Relaxed crystal structures

LiMn2O4 (I41/amd), relaxed in r2SCAN:
{"group": "I4_1/amd", "origin": 2, "cell": {"a": 5.895, "c": 7.938}, "sites": [["Li", "4a", 0, 0.75, 0.125], ["Mn", "8d", 0, 0, 0.5], ["O", "16h", 0, 0.0267, 0.2624]]}

RbMnO2 (P-1), relaxed in r2SCAN:
{"group": "P-1", "cell": {"a": 6.557, "b": 7.718, "c": 8.445, "alpha": 77.76, "beta": 88.58, "gamma": 78.47}, "sites": [["Rb", "2i", 0.0188, 0.458, 0.2664], ["Rb", "2i", 0.1574, 0.1107, 0.6174], ["Rb", "2i", 0.1754, 0.1268, 0.0303], ["Mn", "2i", 0.4014, 0.6723, 0.0484], ["Mn", "2i", 0.4035, 0.6755, 0.3814], ["Mn", "2i", 0.4151, 0.6762, 0.7143], ["O", "2i", 0.2126, 0.7614, 0.2008], ["O", "2i", 0.2269, 0.7659, 0.5366], ["O", "2i", 0.2279, 0.7754, 0.8625], ["O", "2i", 0.3894, 0.3819, 0.4461], ["O", "2i", 0.3902, 0.3832, 0.1071], ["O", "2i", 0.3973, 0.3734, 0.7792]]}

TmMnO3 (P63cm), relaxed in r2SCAN:
{"group": "P6_3cm", "cell": {"a": 6.024, "c": 11.354}, "sites": [["Tm", "2a", 0, 0, 0], ["Tm", "4b", "1/3", "2/3", 0.0465], ["Mn", "6c", 0.3336, 0, 0.2765], ["O", "2a", 0, 0, 0.3013], ["O", "4b", "1/3", "2/3", 0.2555], ["O", "6c", 0.3045, 0, 0.1123], ["O", "6c", 0.3617, 0, 0.4404]]}

Zn2Mn3O8 (C2/m), relaxed in r2SCAN:
{"group": "C2/m", "cell": {"a": 9.725, "b": 5.663, "c": 4.9, "beta": 101.68}, "sites": [["Zn", "4i", 0.2916, 0, 0.9009], ["Mn", "2a", 0, 0, 0], ["Mn", "4h", 0, 0.256, 0.5], ["O", "4i", 0.1006, 0, 0.3691], ["O", "4i", 0.3945, 0, 0.6003], ["O", "8j", 0.1146, 0.2271, 0.8658]]}
